Relaxed point defects in Cu2Au13 (P-1)

Each is one defect in a periodic cell, named by the atoms that it adds and removes. Nearby atoms may have rearranged, and its site needn't be the most stable one. Unless it was free, the lattice is the bulk crystal's, which may come from another functional.

One Cu vacancy (Au52Cu7), relaxed in r2SCAN:
59
Lattice="4.3031 4.6596 -7.1512 10.0155 0.008 -0.0624 -5.9549 -9.4088 -7.2281" pbc="T T T"
Au 3.351 -4.743 -14.404
Au 8.361 -4.738 -14.437
Au 5.806 -4.674 -12.982
Au 0.777 -4.671 -12.95
Au 1.69 -2.377 -11.562
Au 6.711 -2.377 -11.59
Au -1.677 -4.707 -11.491
Au 3.332 -4.695 -11.523
Au 9.21 -2.41 -10.154
Au -2.563 -7.056 -10.061
Au 2.464 -7.032 -10.094
Au 0.82 -4.732 -10.057
Au 5.839 -4.738 -10.07
Au 4.202 -2.417 -10.097
Au 7.602 -0.014 -10.082
Au 2.581 -0.015 -10.039
Cu -1.69 -4.735 -8.653
Cu 3.33 -4.743 -8.665
Au 1.734 -2.433 -8.651
Au 6.759 -2.421 -8.687
Au -0.087 -7.047 -8.631
Au 4.921 -7.043 -8.633
Au 5.047 -0.016 -8.583
Au 10.056 -0.015 -8.621
Cu 3.438 2.291 -8.616
Cu 8.448 2.304 -8.646
Au 5.787 -4.751 -7.257
Au -2.553 -7.028 -7.216
Au 2.465 -7.026 -7.246
Au 0.784 -4.754 -7.232
Au -0.824 -2.376 -7.179
Au 4.18 -2.379 -7.221
Au 2.581 0.007 -7.184
Au 7.589 0.012 -7.219
Au 5.903 2.285 -7.186
Au 10.91 2.29 -7.229
Au 3.332 -4.746 -5.863
Cu -0.086 -7.045 -5.799
Au -1.693 -4.739 -5.834
Au 1.618 -2.309 -5.766
Au 6.626 -2.311 -5.801
Cu 5.044 -0.011 -5.759
Cu 10.051 -0.006 -5.792
Au 3.44 2.306 -5.788
Au 8.448 2.304 -5.82
Au 0.779 -4.737 -4.384
Au 5.785 -4.736 -4.42
Au 2.526 -0.007 -4.363
Au 7.532 0.001 -4.396
Au 10.909 2.306 -4.382
Au -0.839 -2.332 -4.294
Au 4.167 -2.33 -4.337
Au 5.903 2.304 -4.338
Au 1.664 -2.367 -2.85
Au 6.671 -2.354 -2.884
Au 5.022 -0.042 -2.914
Au 10.033 -0.031 -2.945
Au 7.571 -0.043 -1.481
Au 2.55 -0.049 -1.438
